Relaxed crystal structures

BaYbCdSb2 (Cmc21), relaxed in r2SCAN:
{"group": "Cmc2_1", "cell": {"a": 4.728, "b": 18.812, "c": 7.395}, "sites": [["Ba", "4a", 0, 0.1972, 0], ["Yb", "4a", 0, 0.0202, 0.3022], ["Cd", "4a", 0, 0.4056, 0.133], ["Sb", "4a", 0, 0.1649, 0.5131], ["Sb", "4a", 0, 0.4422, 0.5218]]}

LiYbSb (P-62m), relaxed in r2SCAN:
{"group": "P-62m", "cell": {"a": 7.44, "c": 4.541}, "sites": [["Yb", "3g", 0.5727, 0, 0.5], ["Li", "3f", 0.2359, 0, 0], ["Sb", "2c", "1/3", "2/3", 0], ["Sb", "1b", 0, 0, 0.5]]}

LiBeBi (F-43m), relaxed in r2SCAN:
{"group": "F-43m", "cell": {"a": 6.196}, "sites": [["Be", "4a", 0, 0, 0], ["Li", "4b", 0.5, 0.5, 0.5], ["Bi", "4c", 0.25, 0.25, 0.25]]}

Li3Yb3Sb2As (P-62m), relaxed in r2SCAN:
{"group": "P-62m", "cell": {"a": 7.365, "c": 4.43}, "sites": [["Yb", "3g", 0.5972, 0, 0.5], ["Li", "3f", 0.2297, 0, 0], ["Sb", "2c", "1/3", "2/3", 0], ["As", "1b", 0, 0, 0.5]]}

LiCaSb (P-62m), relaxed in r2SCAN:
{"group": "P-62m", "cell": {"a": 7.57, "c": 4.554}, "sites": [["Ca", "3g", 0.5756, 0, 0.5], ["Li", "3f", 0.2367, 0, 0], ["Sb", "2c", "1/3", "2/3", 0], ["Sb", "1b", 0, 0, 0.5]]}

Li3Yb3BiSb2 (P-62m), relaxed in r2SCAN:
{"group": "P-62m", "cell": {"a": 7.471, "c": 4.575}, "sites": [["Yb", "3g", 0.5674, 0, 0.5], ["Li", "3f", 0.2399, 0, 0], ["Sb", "2c", "1/3", "2/3", 0], ["Bi", "1b", 0, 0, 0.5]]}

Li2BeZnSb2 (I-42d), relaxed in r2SCAN:
{"group": "I-42d", "cell": {"a": 6.081, "c": 12.088}, "sites": [["Zn", "4a", 0, 0, 0], ["Be", "4b", 0, 0, 0.5], ["Sb", "8d", 0.2699, 0.25, 0.125], ["Li", "8d", 0.7466, 0.25, 0.125]]}
